Relaxed structures: P63/mmc Ho(0001) on Fm-3m SrSe(100)

5 cells of Ho(0001) on 3 of SrSe(100), with [1-100] along [001]; the film is strained by +4.3% and +0.4% in the plane and −1.6% along its normal. The learned potential PET-MAD placed the film on the substrate, for up to three pairs of terminations. DFT then relaxed up to 6 Å on each side of the interface, with the rest of the substrate held and the rest of the film rigid, and the same atoms of each slab alone.

The strained slab of P63/mmc Ho(0001) alone (Ho25), relaxed in r2SCAN+rVV10:
25
Lattice="4.4203 4.4203 0 -8.8405 4.4203 0 0 0 25.6" pbc="T T F"
Ho -0.384 2.657 7.398
Ho 3.152 3.54 7.393
Ho -6.573 4.426 7.393
Ho -3.035 5.31 7.394
Ho 0.499 6.193 7.392
Ho -1.899 1.132 10.056
Ho 1.638 2.016 10.058
Ho -4.551 3.784 10.056
Ho -1.015 4.669 10.058
Ho -3.666 7.321 10.057
Ho -0.388 2.645 12.809
Ho 3.148 3.529 12.809
Ho -6.577 4.413 12.809
Ho -3.041 5.297 12.809
Ho 0.496 6.181 12.809
Ho -1.893 1.135 15.635
Ho 1.643 2.019 15.635
Ho -4.545 3.787 15.635
Ho -1.009 4.671 15.635
Ho -3.661 7.323 15.635
Ho -0.385 2.635 18.345
Ho 3.151 3.519 18.345
Ho -6.573 4.403 18.345
Ho -3.037 5.287 18.345
Ho 0.499 6.171 18.345
